Relaxed crystal structures

Ba(N3)Br (P21/m), relaxed in r2SCAN:
{"group": "P2_1/m", "cell": {"a": 5.713, "b": 4.568, "c": 8.108, "beta": 100.98}, "sites": [["Ba", "2e", 0.1814, 0.25, 0.2503], ["N", "2e", 0.1437, 0.25, 0.8826], ["N", "2e", 0.347, 0.25, 0.8713], ["N", "2e", 0.548, 0.25, 0.8617], ["Br", "2e", 0.7361, 0.25, 0.4457]]}

Ba(N3)F (P4/nmm), relaxed in r2SCAN:
{"group": "P4/nmm", "origin": 2, "cell": {"a": 4.255, "c": 9.173}, "sites": [["F", "2a", 0.75, 0.25, 0], ["Ba", "2c", 0.25, 0.25, 0.1681], ["N", "2c", 0.25, 0.25, 0.467], ["N", "2c", 0.25, 0.25, 0.5927], ["N", "2c", 0.25, 0.25, 0.7229]]}

Ba(N3)I (P4/nmm), relaxed in r2SCAN:
{"group": "P4/nmm", "origin": 2, "cell": {"a": 4.77, "c": 10.662}, "sites": [["N", "2a", 0.75, 0.25, 0], ["N", "4f", 0.75, 0.25, 0.1101], ["Ba", "2c", 0.25, 0.25, 0.261], ["I", "2c", 0.25, 0.25, 0.6135]]}

Ba(N3)F (P63/mmc), relaxed in r2SCAN:
{"group": "P6_3/mmc", "cell": {"a": 4.366, "c": 11.893}, "sites": [["N", "2a", 0, 0, 0], ["N", "4e", 0, 0, 0.0988], ["Ba", "2c", "1/3", "2/3", 0.25], ["F", "2d", "1/3", "2/3", 0.75]]}

Ba(N3)F (P63/mmc), relaxed in PBEsol:
{"group": "P6_3/mmc", "cell": {"a": 4.321, "c": 11.807}, "sites": [["N", "2a", 0, 0, 0], ["N", "4e", 0, 0, 0.1], ["Ba", "2c", "1/3", "2/3", 0.25], ["F", "2d", "1/3", "2/3", 0.75]]}

Ba(N3)I (I4/mmm), relaxed in r2SCAN:
{"group": "I4/mmm", "cell": {"a": 4.754, "c": 21.418}, "sites": [["N", "4c", 0, 0.5, 0], ["N", "8g", 0, 0.5, 0.0548], ["Ba", "4e", 0, 0, 0.1308], ["I", "4e", 0, 0, 0.3064]]}

Ba(N3)Br (P4/nmm), relaxed in r2SCAN:
{"group": "P4/nmm", "origin": 2, "cell": {"a": 4.628, "c": 10.155}, "sites": [["N", "2a", 0.75, 0.25, 0], ["N", "4f", 0.75, 0.25, 0.1155], ["Ba", "2c", 0.25, 0.25, 0.2782], ["Br", "2c", 0.25, 0.25, 0.6107]]}
